Relaxed point defects in In2Si4O9 (P63/m)

Each is one defect in a periodic cell, named by the atoms that it adds and removes. Nearby atoms may have rearranged, and its site needn't be the most stable one. Unless it was free, the lattice is the bulk crystal's, which may come from another functional.

In in place of one Si atom (In13O54Si23, charge -3), loosely relaxed in r2SCAN:
90
Lattice="0 0 9.5036 10.0834 5.8216 0 0 11.6433 0" pbc="T T T"
Si 6.73 11.694 0.016
In 3.482 9.674 0.521
In 0.286 3.561 0.724
In 6.419 15.294 0.669
O 0.751 1.275 0.871
O 3.997 4.542 1.001
O 8.574 5.974 1.013
O 1.943 6.059 1.009
O 4.24 7.041 1.01
O 7.274 10.339 1.013
O 0.591 10.365 0.994
O 5.31 11.921 0.997
O 7.642 12.868 1.033
O 2.077 3.313 2.385
Si 3.632 3.747 2.366
O 6.402 6.279 2.371
Si 8.024 6.607 2.371
Si 1.384 6.677 2.372
Si 5.055 7.206 2.374
O 1.477 8.337 2.384
O 8.119 8.258 2.357
O 5.586 8.774 2.372
Si 7.055 9.535 2.371
Si 0.354 9.571 2.362
O 3.492 10.846 2.375
O 9.852 12.179 2.375
Si 4.538 12.285 2.381
Si 8.471 13.051 2.387
O 4.75 14.132 2.356
O 8.985 14.627 2.398
In 2.021 12.659 2.451
O 4.011 4.545 3.728
O 1.954 6.052 3.727
O 4.245 7.046 3.743
O 7.284 10.336 3.732
O 0.609 10.478 3.655
O 8.547 6.011 3.757
O 5.332 11.937 3.752
O 7.676 12.86 3.764
O 0.691 1.358 3.961
In 0.294 3.626 4.056
In 6.416 3.757 4.071
In 3.425 9.642 4.216
Si 6.732 11.684 4.744
Si 3.374 5.849 4.76
Si 10.006 5.882 4.779
In 6.812 7.782 5.337
In 3.28 13.346 5.308
In 9.967 13.425 5.341
O 2.48 4.628 5.75
O 9.213 16.271 5.732
O 4.828 5.671 5.765
O 2.784 7.126 5.807
O 5.872 10.515 5.78
O 1.41 11.515 5.8
O 8.182 11.545 5.793
O 6.159 13.031 5.78
O 9.31 7.131 5.872
O 1.069 2.899 7.119
O 5.322 3.43 7.13
Si 1.66 4.463 7.121
Si 5.402 5.061 7.124
O 0.284 5.383 7.132
O 7.026 5.407 7.113
Si 3.049 7.985 7.125
Si 9.669 8.015 7.148
O 4.528 8.717 7.124
O 1.91 9.196 7.134
O 8.58 9.26 7.143
Si 5.028 10.3 7.12
Si 2.002 10.831 7.119
Si 8.734 10.893 7.148
O 3.631 11.187 7.112
Si 6.407 13.835 7.133
O 7.888 14.558 7.119
Si 8.398 16.134 7.101
O 1.435 11.543 8.44
O 9.236 16.322 8.446
O 2.492 4.64 8.478
O 4.83 5.694 8.473
O 2.776 7.141 8.453
O 9.357 7.193 8.477
O 5.876 10.542 8.452
O 8.185 11.561 8.49
O 6.169 13.063 8.51
In 0.007 7.702 8.901
In 6.799 7.737 8.915
In 3.185 13.335 8.973
Si 3.371 5.851 9.486
Si 10.031 5.864 9.485

In in place of one Si atom (In13O54Si23, charge -1), relaxed in r2SCAN:
90
Lattice="0 0 9.5036 10.0834 5.8216 0 0 11.6433 0" pbc="T T T"
Si 3.363 5.827 0.078
In 0.05 3.739 0.614
In 6.811 4.005 0.612
In 3.222 9.69 0.612
O 7.18 10.246 0.938
O 5.276 11.932 0.932
O 7.687 12.736 0.94
O 0.961 1.518 1.106
O 3.874 4.468 1.095
O 8.302 5.873 1.127
O 1.923 6.07 1.085
O 4.284 6.959 1.092
O 0.844 10.042 1.091
O 8.073 8.243 2.325
Si 6.998 9.509 2.342
O 3.101 12.168 2.339
Si 4.734 12.471 2.333
Si 8.432 12.946 2.335
O 8.987 14.511 2.316
Si 1.76 1.471 2.49
Si 3.757 3.725 2.493
Si 1.345 6.528 2.491
Si 7.929 6.61 2.494
Si 4.98 7.214 2.498
O 5.528 8.786 2.5
Si 0.391 9.383 2.476
O 9.794 12.035 2.487
O 4.843 14.106 2.485
O 2.3 3.011 2.685
O 6.325 6.307 2.684
O 1.451 8.146 2.693
O 7.418 10.367 3.633
O 5.274 11.687 3.628
O 7.492 12.884 3.638
O 0.523 10.306 3.748
O 0.891 1.151 3.77
O 4.099 4.551 3.825
O 1.898 5.812 3.813
O 8.633 6.047 3.791
O 4.089 7.089 3.824
In 9.911 9.722 4.074
In 3.472 9.863 4.068
In 6.794 15.346 4.067
Si 6.724 11.646 4.672
Si 3.359 5.819 4.826
Si 10.082 5.822 4.761
In 3.259 2.109 5.433
In 6.642 7.581 5.435
In 0.181 7.774 5.427
O 5.989 10.377 5.67
O 1.448 11.431 5.733
O 8.184 11.649 5.682
O 5.985 12.915 5.672
O 9.548 7.156 5.775
O 9.199 16.311 5.754
O 2.587 4.583 5.86
O 4.808 5.775 5.868
O 2.667 7.1 5.863
O 8.626 9.323 6.824
O 3.762 11.16 6.827
O 7.78 14.45 6.826
O 5.236 3.357 7.016
O 0.287 5.434 7.015
Si 9.69 8.088 7.039
O 4.558 8.678 7.004
Si 5.106 10.249 7.001
Si 2.159 10.855 7.019
Si 8.737 10.941 7.009
Si 6.322 13.738 7.005
Si 8.318 15.99 7.025
O 1.096 2.957 7.18
Si 1.65 4.522 7.165
Si 5.346 4.993 7.165
O 6.978 5.296 7.158
Si 3.087 7.956 7.156
O 2.011 9.221 7.167
O 9.25 7.442 8.435
O 5.813 10.497 8.403
O 8.161 11.416 8.412
O 1.794 11.574 8.399
O 6.193 12.992 8.402
O 9.099 15.945 8.42
O 2.396 4.732 8.558
O 4.804 5.534 8.564
O 2.901 7.219 8.559
In 6.813 7.808 8.891
In 3.323 13.482 8.889
In 10.024 13.667 8.889
Si 6.719 11.639 9.42
In 0 11.642 9.502

In in place of one Si atom (In13O54Si23, charge -2, atomic moments summing to 0.6 μB), loosely relaxed in r2SCAN:
90
Lattice="0 0 9.5036 10.0834 5.8216 0 0 11.6433 0" pbc="T T T"
Si 0.055 11.667 0.045
In 3.222 9.916 0.514
In 6.568 15.202 0.634
In 0.249 3.429 0.761
O 1.057 1.159 0.897
O 4.268 7.098 0.91
O 0.732 10.243 0.929
O 7.262 10.228 0.947
O 5.347 11.802 0.906
O 3.933 4.6 1.048
O 1.934 6.196 0.97
O 7.598 12.793 1.136
O 8.851 5.905 1.263
O 6.433 6.277 2.201
O 4.486 13.969 2.183
Si 3.549 3.712 2.333
Si 5.075 7.186 2.289
O 3.35 11.466 2.305
Si 4.747 12.335 2.281
O 2.005 3.254 2.396
Si 8.04 6.589 2.437
Si 1.406 6.7 2.4
O 8.135 8.233 2.388
O 5.588 8.772 2.42
Si 7.078 9.509 2.366
Si 0.345 9.582 2.353
O 9.883 12.175 2.378
Si 8.503 13.039 2.425
O 8.986 14.626 2.367
O 1.469 8.357 2.53
In 1.814 1.105 2.826
O 0.486 10.634 3.554
O 4.009 4.389 3.74
O 2.008 5.957 3.676
O 4.299 6.91 3.651
O 7.367 10.384 3.669
O 5.468 11.993 3.651
O 8.274 5.975 3.933
O 7.797 12.882 3.862
O 0.249 1.473 4.036
In 6.465 3.959 4.048
In 0.14 3.852 4.129
In 3.62 9.66 4.097
Si 3.411 5.786 4.716
Si 6.785 11.687 4.739
Si 9.868 5.877 4.862
In 6.873 7.594 5.407
In 3.338 13.527 5.436
In 9.812 13.545 5.404
O 5.809 10.502 5.632
O 4.884 5.581 5.703
O 2.895 7.128 5.706
O 1.357 11.52 5.705
O 2.501 4.625 5.776
O 6.157 12.996 5.798
O 9.21 16.164 5.754
O 8.142 11.485 5.856
O 9.21 6.954 6.139
Si 3.06 7.981 7.035
O 1.933 9.195 6.994
Si 5.034 10.319 7.02
Si 1.993 10.833 6.998
O 3.624 11.169 6.988
O 1.049 2.881 7.12
Si 1.657 4.445 7.13
Si 5.405 5.025 7.119
O 0.288 5.364 7.141
O 7.021 5.382 7.087
O 4.524 8.738 7.102
Si 6.434 13.807 7.144
O 7.906 14.547 7.143
O 5.35 3.399 7.17
O 8.586 9.228 7.212
Si 8.747 10.856 7.193
Si 8.403 16.131 7.158
Si 9.657 7.978 7.283
O 5.94 10.536 8.321
O 4.783 5.683 8.426
O 2.748 7.161 8.378
O 1.444 11.493 8.356
O 2.454 4.654 8.504
O 6.264 13.049 8.536
O 9.193 16.407 8.509
O 8.258 11.528 8.556
O 9.475 7.27 8.7
In 3.066 13.403 8.836
In 0.273 7.51 8.907
In 6.528 8.003 8.888
Si 3.367 5.873 9.465
Si 6.791 11.647 9.489
